Relaxed crystal structures

Ti4MnAl3 (P4/mmm), relaxed in r2SCAN:
{"group": "P4/mmm", "cell": {"a": 5.617, "c": 4.104}, "sites": [["Mn", "1a", 0, 0, 0], ["Al", "1c", 0.5, 0.5, 0], ["Al", "2f", 0, 0.5, 0], ["Ti", "4k", 0.2468, 0.2468, 0.5]]}

Ti4MnAl3 (P4/mmm), relaxed in PBEsol:
{"group": "P4/mmm", "cell": {"a": 5.824, "c": 3.535}, "sites": [["Mn", "1a", 0, 0, 0], ["Al", "1c", 0.5, 0.5, 0], ["Al", "2f", 0, 0.5, 0], ["Ti", "4k", 0.2391, 0.2391, 0.5]]}

Ti4MnAl3 (P4/mmm), no spin, relaxed in r2SCAN:
{"group": "P4/mmm", "cell": {"a": 6.083, "c": 3.284}, "sites": [["Mn", "1a", 0, 0, 0], ["Al", "1c", 0.5, 0.5, 0], ["Al", "2f", 0, 0.5, 0], ["Ti", "4k", 0.2379, 0.2379, 0.5]]}

Ti2MnGe (F-43m), relaxed in r2SCAN:
{"group": "F-43m", "cell": {"a": 6.198}, "sites": [["Ti", "4a", 0, 0, 0], ["Ti", "4c", 0.25, 0.25, 0.25], ["Mn", "4b", 0.5, 0.5, 0.5], ["Ge", "4d", 0.75, 0.75, 0.75]]}

Ti2CrGe (F-43m), relaxed in r2SCAN:
{"group": "F-43m", "cell": {"a": 6.242}, "sites": [["Ti", "4a", 0, 0, 0], ["Ti", "4c", 0.25, 0.25, 0.25], ["Cr", "4b", 0.5, 0.5, 0.5], ["Ge", "4d", 0.75, 0.75, 0.75]]}

Ti4CrMnAl2 (P-4m2), relaxed in r2SCAN:
{"group": "P-4m2", "cell": {"a": 4.48, "c": 6.328}, "sites": [["Mn", "1a", 0, 0, 0], ["Cr", "1c", 0.5, 0.5, 0.5], ["Ti", "1b", 0.5, 0.5, 0], ["Ti", "1d", 0, 0, 0.5], ["Ti", "2g", 0, 0.5, 0.2494], ["Al", "2g", 0, 0.5, 0.749]]}

Ti4Cr2AlSn (P-4m2), relaxed in r2SCAN:
{"group": "P-4m2", "cell": {"a": 4.545, "c": 6.446}, "sites": [["Al", "1a", 0, 0, 0], ["Sn", "1c", 0.5, 0.5, 0.5], ["Ti", "1b", 0.5, 0.5, 0], ["Ti", "1d", 0, 0, 0.5], ["Cr", "2g", 0, 0.5, 0.2397], ["Ti", "2g", 0, 0.5, 0.7608]]}

Ti8Cr4InSn3 (P-43m), relaxed in r2SCAN:
{"group": "P-43m", "cell": {"a": 6.523}, "sites": [["In", "1a", 0, 0, 0], ["Sn", "3c", 0, 0.5, 0.5], ["Ti", "1b", 0.5, 0.5, 0.5], ["Ti", "3d", 0.5, 0, 0], ["Cr", "4e", 0.251, 0.251, 0.251], ["Ti", "4e", 0.7506, 0.7506, 0.7506]]}

Ti8VCr3Sn4 (P-43m), relaxed in r2SCAN:
{"group": "P-43m", "cell": {"a": 6.519}, "sites": [["V", "1a", 0, 0, 0], ["Cr", "3c", 0, 0.5, 0.5], ["Ti", "1b", 0.5, 0.5, 0.5], ["Ti", "3d", 0.5, 0, 0], ["Sn", "4e", 0.2495, 0.2495, 0.2495], ["Ti", "4e", 0.7501, 0.7501, 0.7501]]}

Ti4Cr2AlSn (P-4m2), relaxed in PBEsol:
{"group": "P-4m2", "cell": {"a": 4.448, "c": 6.295}, "sites": [["Al", "1a", 0, 0, 0], ["Sn", "1c", 0.5, 0.5, 0.5], ["Ti", "1b", 0.5, 0.5, 0], ["Ti", "1d", 0, 0, 0.5], ["Cr", "2g", 0, 0.5, 0.2396], ["Ti", "2g", 0, 0.5, 0.7642]]}

Ti4Cr2AlSn (I-42d), relaxed in r2SCAN:
{"group": "I-42d", "cell": {"a": 6.438, "c": 12.842}, "sites": [["Al", "4a", 0, 0, 0], ["Sn", "4b", 0, 0, 0.5], ["Ti", "8c", 0, 0, 0.2513], ["Cr", "8d", 0.237, 0.25, 0.125], ["Ti", "8d", 0.7653, 0.25, 0.125]]}

Ti4Cr2AlSn (Pmmm), relaxed in r2SCAN:
{"group": "Pmmm", "cell": {"a": 5.066, "b": 5.104, "c": 5.145}, "sites": [["Al", "1a", 0, 0, 0], ["Sn", "1h", 0.5, 0.5, 0.5], ["Ti", "2j", 0.2479, 0, 0.5], ["Ti", "2o", 0.5, 0.2429, 0], ["Cr", "2r", 0, 0.5, 0.2418]]}
